Relaxed structures from a DFT study of cyclo[CH2CH2CHCHCH] adsorbed on Co(0001)

They can include metastable forms and reference structures, such as a clean host or a free molecule. Learned potentials proposed many of the starting structures, and made any amorphous part.

A slab (C5Co64H7, net moment 102.9 μB), relaxed in rev-vdW-DF2 with the first 32 atoms held:
76
Lattice="9.913 0 0 -4.9565 8.5849 0 0 0 22.5" pbc="T T F"
Co 0 1.431 6
Co 2.478 1.431 6
Co 4.957 1.431 6
Co 7.435 1.431 6
Co -1.239 3.577 6
Co 1.239 3.577 6
Co 3.717 3.577 6
Co 6.196 3.577 6
Co -2.478 5.723 6
Co 0 5.723 6
Co 2.478 5.723 6
Co 4.957 5.723 6
Co -3.717 7.87 6
Co -1.239 7.87 6
Co 1.239 7.87 6
Co 3.717 7.87 6
Co 1.239 0.715 8.001
Co 3.717 0.715 8.001
Co 6.196 0.715 8.001
Co 8.674 0.715 8.001
Co 0 2.862 8.001
Co 2.478 2.862 8.001
Co 4.957 2.862 8.001
Co 7.435 2.862 8.001
Co -1.239 5.008 8.001
Co 1.239 5.008 8.001
Co 3.717 5.008 8.001
Co 6.196 5.008 8.001
Co -2.478 7.154 8.001
Co 0 7.154 8.001
Co 2.478 7.154 8.001
Co 4.957 7.154 8.001
Co 0.006 1.428 10.031
Co 2.485 1.428 10.04
Co 4.964 1.429 10.036
Co 7.439 1.429 10.037
Co -1.234 3.582 10.041
Co 1.247 3.589 10.044
Co 3.726 3.57 10.031
Co 6.202 3.573 10.036
Co -2.465 5.715 10.039
Co 2.47 5.71 10.046
Co 4.966 5.72 10.032
Co -3.714 7.87 10.029
Co -1.218 7.862 10.046
Co 3.72 7.867 10.031
Co 0.017 5.723 10.053
Co 1.232 7.855 10.054
Co -2.509 7.172 11.948
Co 1.24 0.719 11.98
Co 3.715 0.723 11.976
Co 6.2 0.721 11.969
Co 8.681 0.724 11.972
Co 0.01 2.84 11.957
Co 2.483 2.862 11.972
Co 4.967 2.86 11.978
Co 7.435 2.857 11.977
Co -1.247 4.997 12.008
Co 3.738 4.989 11.959
Co 6.196 5.004 11.974
Co 2.514 7.157 11.966
Co 4.969 7.154 11.967
Co 1.267 5.019 12.081
Co -0.03 7.181 12.07
C -0.113 5.801 13.776
H -0.99 5.117 13.937
H 2.808 6.93 13.954
C 1.246 5.336 14.063
C -0.233 7.222 14.078
H -1.214 7.605 14.381
H 1.373 4.358 14.539
C 2.02 6.524 14.647
H 6.294 0.046 14.758
C 0.964 7.611 14.936
H 2.6 6.234 15.537
H 0.652 7.558 15.997

A slab (C5Co64H7, net moment 103.2 μB), relaxed in rev-vdW-DF2 with the first 32 atoms held:
76
Lattice="9.913 0 0 -4.9565 8.5849 0 0 0 22.5" pbc="T T F"
Co 0 1.431 6
Co 2.478 1.431 6
Co 4.957 1.431 6
Co 7.435 1.431 6
Co -1.239 3.577 6
Co 1.239 3.577 6
Co 3.717 3.577 6
Co 6.196 3.577 6
Co -2.478 5.723 6
Co 0 5.723 6
Co 2.478 5.723 6
Co 4.957 5.723 6
Co -3.717 7.87 6
Co -1.239 7.87 6
Co 1.239 7.87 6
Co 3.717 7.87 6
Co 1.239 0.715 8.001
Co 3.717 0.715 8.001
Co 6.196 0.715 8.001
Co 8.674 0.715 8.001
Co 0 2.862 8.001
Co 2.478 2.862 8.001
Co 4.957 2.862 8.001
Co 7.435 2.862 8.001
Co -1.239 5.008 8.001
Co 1.239 5.008 8.001
Co 3.717 5.008 8.001
Co 6.196 5.008 8.001
Co -2.478 7.154 8.001
Co 0 7.154 8.001
Co 2.478 7.154 8.001
Co 4.957 7.154 8.001
Co 0.002 1.43 10.032
Co 2.484 1.425 10.027
Co 4.961 1.428 10.032
Co 1.241 3.576 10.037
Co 3.725 3.575 10.027
Co 6.205 3.567 10.04
Co -2.456 5.71 10.04
Co 2.48 5.722 10.032
Co 4.96 5.723 10.027
Co -3.716 7.867 10.027
Co -1.225 7.867 10.04
Co 3.717 7.87 10.031
Co 7.437 1.44 10.051
Co -1.24 3.586 10.067
Co -0.008 5.719 10.067
Co 1.232 7.863 10.051
Co 6.166 5.026 11.94
Co -2.509 7.171 11.94
Co 1.247 0.71 11.966
Co 3.719 0.719 11.966
Co 6.192 0.717 11.978
Co 8.671 0.698 11.969
Co 0.013 2.83 11.973
Co 2.496 2.852 11.953
Co 4.954 2.859 11.967
Co 7.432 2.866 12.04
Co 1.274 5.012 11.972
Co 3.726 5.004 11.966
Co -0.005 7.154 12.04
Co 2.492 7.165 11.968
Co 4.947 7.16 11.972
Co -1.244 5.011 12.162
C -1.61 3.881 13.947
C -0.45 5.892 13.948
C -1.782 5.32 14.019
H 0.316 2.736 14.071
H 1.506 4.799 14.073
H 7.442 3.229 14.19
H -0.316 6.964 14.191
H -2.702 5.851 14.282
C -0.256 3.546 14.583
C 0.517 4.888 14.584
H -0.416 3.167 15.608
H 0.764 5.215 15.61

A slab (C5Co64H7, net moment 102.7 μB), relaxed in rev-vdW-DF2 with the first 32 atoms held:
76
Lattice="9.913 0 0 -4.9565 8.5849 0 0 0 22.5" pbc="T T F"
Co 0 1.431 6
Co 2.478 1.431 6
Co 4.957 1.431 6
Co 7.435 1.431 6
Co -1.239 3.577 6
Co 1.239 3.577 6
Co 3.717 3.577 6
Co 6.196 3.577 6
Co -2.478 5.723 6
Co 0 5.723 6
Co 2.478 5.723 6
Co 4.957 5.723 6
Co -3.717 7.87 6
Co -1.239 7.87 6
Co 1.239 7.87 6
Co 3.717 7.87 6
Co 1.239 0.715 8.001
Co 3.717 0.715 8.001
Co 6.196 0.715 8.001
Co 8.674 0.715 8.001
Co 0 2.862 8.001
Co 2.478 2.862 8.001
Co 4.957 2.862 8.001
Co 7.435 2.862 8.001
Co -1.239 5.008 8.001
Co 1.239 5.008 8.001
Co 3.717 5.008 8.001
Co 6.196 5.008 8.001
Co -2.478 7.154 8.001
Co 0 7.154 8.001
Co 2.478 7.154 8.001
Co 4.957 7.154 8.001
Co 0.004 1.423 10.036
Co 2.481 1.429 10.029
Co 4.966 1.428 10.028
Co 7.44 1.428 10.04
Co -1.233 3.593 10.048
Co 1.243 3.574 10.028
Co 3.725 3.574 10.033
Co 6.203 3.574 10.029
Co -2.464 5.719 10.043
Co 2.48 5.719 10.035
Co 4.961 5.723 10.032
Co -3.707 7.863 10.042
Co -1.229 7.858 10.046
Co 1.231 7.857 10.05
Co 3.724 7.867 10.037
Co -0.009 5.73 10.06
Co 3.716 0.751 11.946
Co 1.242 0.716 11.975
Co 6.206 0.723 11.976
Co 8.679 0.71 11.982
Co 0.001 2.84 11.959
Co 2.489 2.856 11.967
Co 4.963 2.863 11.97
Co 7.439 2.862 11.973
Co 1.266 4.985 11.963
Co 3.731 5.005 11.973
Co 6.181 4.992 11.954
Co 4.957 7.15 11.978
Co -2.484 7.151 12.002
Co 2.492 7.156 11.967
Co -1.213 4.984 12.078
Co 0.026 7.196 12.073
C -1.262 6.567 13.761
H -2.293 6.998 13.912
H 1.142 4.581 13.97
C -1.01 5.158 14.069
C -0.091 7.375 14.078
H -0.25 8.415 14.383
H -1.807 4.575 14.54
C 0.401 5.069 14.661
H 1.901 6.698 14.783
C 0.827 6.524 14.949
H 0.427 4.424 15.555
H 0.615 6.774 16.006

A slab (C5Co64H7, net moment 102.8 μB), relaxed in rev-vdW-DF2 with the first 32 atoms held:
76
Lattice="9.913 0 0 -4.9565 8.5849 0 0 0 22.5" pbc="T T F"
Co 0 1.431 6
Co 2.478 1.431 6
Co 4.957 1.431 6
Co 7.435 1.431 6
Co -1.239 3.577 6
Co 1.239 3.577 6
Co 3.717 3.577 6
Co 6.196 3.577 6
Co -2.478 5.723 6
Co 0 5.723 6
Co 2.478 5.723 6
Co 4.957 5.723 6
Co -3.717 7.87 6
Co -1.239 7.87 6
Co 1.239 7.87 6
Co 3.717 7.87 6
Co 1.239 0.715 8.001
Co 3.717 0.715 8.001
Co 6.196 0.715 8.001
Co 8.674 0.715 8.001
Co 0 2.862 8.001
Co 2.478 2.862 8.001
Co 4.957 2.862 8.001
Co 7.435 2.862 8.001
Co -1.239 5.008 8.001
Co 1.239 5.008 8.001
Co 3.717 5.008 8.001
Co 6.196 5.008 8.001
Co -2.478 7.154 8.001
Co 0 7.154 8.001
Co 2.478 7.154 8.001
Co 4.957 7.154 8.001
Co 0.008 1.431 10.027
Co 2.488 1.428 10.033
Co 7.426 1.423 10.044
Co -1.234 3.575 10.039
Co 1.244 3.573 10.031
Co 3.724 3.575 10.038
Co 6.201 3.575 10.036
Co -2.473 5.717 10.032
Co 0.005 5.736 10.045
Co 2.486 5.726 10.04
Co 4.963 5.719 10.035
Co -3.713 7.866 10.033
Co -1.217 7.857 10.047
Co 1.235 7.87 10.05
Co 3.718 7.86 10.037
Co 4.975 1.417 10.054
Co 8.713 0.732 11.945
Co 1.235 0.714 11.968
Co 3.689 0.718 11.966
Co 0.006 2.865 11.978
Co 2.478 2.868 11.973
Co 4.958 2.868 11.968
Co 7.444 2.868 11.975
Co -1.237 5.009 11.971
Co 1.238 4.983 11.957
Co 3.726 5.003 11.978
Co 6.196 5.004 11.975
Co -2.49 7.137 11.958
Co 2.494 7.141 12.004
Co 4.965 7.149 11.974
Co 6.231 0.744 12.07
Co -0.016 7.163 12.082
C 1.357 7.931 13.767
H 2.238 7.249 13.924
H 3.398 0.469 13.956
C 6.436 0.767 14.075
C 0.002 7.462 14.068
H 7.417 1.145 14.383
H -0.12 6.484 14.544
C 4.185 0.065 14.65
H 4.864 2.172 14.763
C 5.241 1.153 14.939
H -1.351 8.359 15.541
H 5.557 1.099 15.998

A slab (C5Co64H7, net moment 102.7 μB), relaxed in rev-vdW-DF2 with the first 32 atoms held:
76
Lattice="9.913 0 0 -4.9565 8.5849 0 0 0 22.5" pbc="T T F"
Co 0 1.431 6
Co 2.478 1.431 6
Co 4.957 1.431 6
Co 7.435 1.431 6
Co -1.239 3.577 6
Co 1.239 3.577 6
Co 3.717 3.577 6
Co 6.196 3.577 6
Co -2.478 5.723 6
Co 0 5.723 6
Co 2.478 5.723 6
Co 4.957 5.723 6
Co -3.717 7.87 6
Co -1.239 7.87 6
Co 1.239 7.87 6
Co 3.717 7.87 6
Co 1.239 0.715 8.001
Co 3.717 0.715 8.001
Co 6.196 0.715 8.001
Co 8.674 0.715 8.001
Co 0 2.862 8.001
Co 2.478 2.862 8.001
Co 4.957 2.862 8.001
Co 7.435 2.862 8.001
Co -1.239 5.008 8.001
Co 1.239 5.008 8.001
Co 3.717 5.008 8.001
Co 6.196 5.008 8.001
Co -2.478 7.154 8.001
Co 0 7.154 8.001
Co 2.478 7.154 8.001
Co 4.957 7.154 8.001
Co 0.003 1.427 10.034
Co 2.484 1.431 10.032
Co 4.972 1.427 10.044
Co -1.246 3.566 10.049
Co 1.247 3.575 10.037
Co 3.729 3.571 10.043
Co 6.206 3.567 10.045
Co -2.468 5.722 10.028
Co 0.007 5.721 10.04
Co 2.484 5.717 10.036
Co 4.96 5.722 10.029
Co -3.708 7.867 10.032
Co -1.23 7.867 10.029
Co 1.247 7.886 10.048
Co 3.722 7.867 10.028
Co 7.427 1.438 10.06
Co 6.195 5.045 11.946
Co 1.256 0.714 11.972
Co 3.706 0.701 11.955
Co 8.703 0.694 11.965
Co 0.016 2.865 11.966
Co 2.481 2.858 11.978
Co 4.953 2.859 12.003
Co -1.227 5.017 11.975
Co 1.246 5.004 11.982
Co 3.722 5.01 11.975
Co 2.481 7.133 11.96
Co 4.969 7.15 11.967
Co -2.47 7.157 11.97
Co 0.006 7.156 11.973
Co 6.227 0.693 12.079
Co 7.461 2.908 12.069
C 6.189 2.284 13.763
H 5.156 2.706 13.918
H 8.615 0.32 13.955
C 6.457 0.877 14.067
C 7.355 3.102 14.072
H 7.189 4.142 14.378
H 5.669 0.287 14.547
C 7.872 0.801 14.651
H -0.555 2.444 14.765
C 8.286 2.26 14.937
H 7.912 0.156 15.542
H 8.079 2.506 15.997
